Relaxed structures: Pca21 ZrO2(100) on R-3m Bi2Se3(0001)

3 cells of ZrO2(100) on 5 of Bi2Se3(0001), with [011] along [10-10]; the film is strained by +0.1% and −3.7% in the plane and +1.5% along its normal. The learned potential PET-MAD placed the film on the substrate, for up to three pairs of terminations. DFT then relaxed up to 6 Å on each side of the interface, with the rest of the substrate held and the rest of the film rigid, and the same atoms of each slab alone.

The strained slab of Pca21 ZrO2(100) alone (84 O and 42 Zr atoms), relaxed in r2SCAN+rVV10:
126
Lattice="0 7.1838 0 -10.3689 -3.5919 0 0 0 32" pbc="T T F"
O -10.166 -2.836 6.861
O -2.857 -0.542 7.048
O -3.496 3.037 6.977
O -6.682 4.249 7.018
O -5.692 0.764 7.156
O -0.694 4.334 7.279
Zr -2.817 4.76 7.762
Zr -6.412 -1.065 7.868
Zr -3.54 1.205 7.861
Zr -10.268 2.686 7.912
Zr -10.316 -1.155 7.979
Zr -6.53 2.586 8.029
O -8.454 1.97 8.418
O -8.349 -0.946 8.493
O -1.711 1.707 8.647
O -4.785 5.317 8.642
O -4.893 2.277 9.267
O -1.281 5.893 9.335
O -9.946 -2.935 9.48
O -6.535 0.309 9.576
O -2.967 3.985 9.631
O -3.394 0.24 9.837
O -6.813 3.858 9.768
O -10.282 -0.07 9.882
Zr -8.377 0.505 10.359
Zr -1.459 0.622 10.495
Zr -4.795 4.195 10.494
Zr -5.013 0.75 10.907
Zr -8.437 4.209 10.889
Zr -1.47 4.365 10.908
O -9.004 2.233 11.279
O -5.466 -1.313 11.418
O -2.015 2.291 11.451
O -8.469 -1.046 11.751
O -5.071 2.622 11.918
O -1.603 6.225 11.941
O -10.186 -2.834 12.172
O -6.809 0.784 12.166
O -3.286 4.373 12.161
O -3.828 0.486 12.671
O -7.284 4.078 12.671
O -0.371 4.078 12.671
Zr -6.68 -1.068 13.183
Zr -10.136 2.524 13.183
Zr -3.223 2.524 13.183
Zr -10.024 -1.214 13.523
Zr -6.568 2.378 13.523
Zr -3.112 5.97 13.523
O -8.512 1.737 14.067
O -1.599 1.737 14.067
O -5.055 5.329 14.067
O -8.203 -1.297 14.612
O -4.747 2.295 14.612
O -1.291 5.887 14.612
O -9.93 -3.092 14.786
O -6.474 0.5 14.786
O -3.018 4.092 14.786
O -10.239 -0.06 15.331
O -3.327 -0.06 15.331
O -6.783 3.532 15.331
Zr -8.295 0.581 15.875
Zr -1.383 0.581 15.875
Zr -4.839 4.173 15.875
Zr -8.408 -2.864 16.215
Zr -4.952 0.728 16.215
Zr -1.495 4.32 16.215
O -5.555 -1.31 16.727
O -9.011 2.282 16.727
O -2.098 2.282 16.727
O -8.491 -1.008 17.278
O -5.034 2.584 17.278
O -1.578 6.175 17.278
O -10.218 -2.804 17.472
O -6.762 0.788 17.472
O -3.306 4.38 17.472
O -3.828 0.486 18.023
O -7.284 4.078 18.023
O -0.371 4.078 18.023
Zr -6.68 -1.068 18.535
Zr -10.136 2.524 18.535
Zr -3.223 2.524 18.535
Zr -10.024 -1.214 18.875
Zr -6.568 2.378 18.875
Zr -3.112 5.97 18.875
O -8.512 1.737 19.418
O -1.599 1.737 19.418
O -5.055 5.329 19.418
O -8.212 -1.304 19.914
O -4.756 2.288 19.914
O -1.3 5.88 19.914
O -9.947 -3.097 20.206
O -6.491 0.495 20.206
O -3.035 4.087 20.206
O -10.22 0.007 20.642
O -3.307 0.007 20.642
O -6.764 3.599 20.642
Zr -8.318 0.567 21.255
Zr -1.406 0.567 21.255
Zr -4.862 4.159 21.255
Zr -8.4 -2.901 21.558
Zr -4.944 0.691 21.558
Zr -1.488 4.283 21.558
O -5.333 -1.284 22.177
O -8.789 2.308 22.177
O -1.876 2.308 22.177
O -8.459 -1.077 22.5
O -5.003 2.515 22.5
O -1.547 6.107 22.5
O -10.169 -2.897 23.027
O -6.712 0.695 23.027
O -3.256 4.287 23.027
O -3.56 0.559 23.301
O -7.016 4.151 23.301
O -0.104 4.151 23.301
Zr -6.712 -1.164 23.999
Zr -10.168 2.428 23.999
Zr -3.256 2.428 23.999
Zr -10.085 -1.189 24.141
Zr -6.629 2.403 24.141
Zr -3.173 5.995 24.141
O -4.995 -1.276 24.994
O -8.451 2.316 24.994
O -1.539 2.316 24.994
O -8.387 -1.119 25.142
O -4.931 2.473 25.142
O -1.475 6.064 25.142
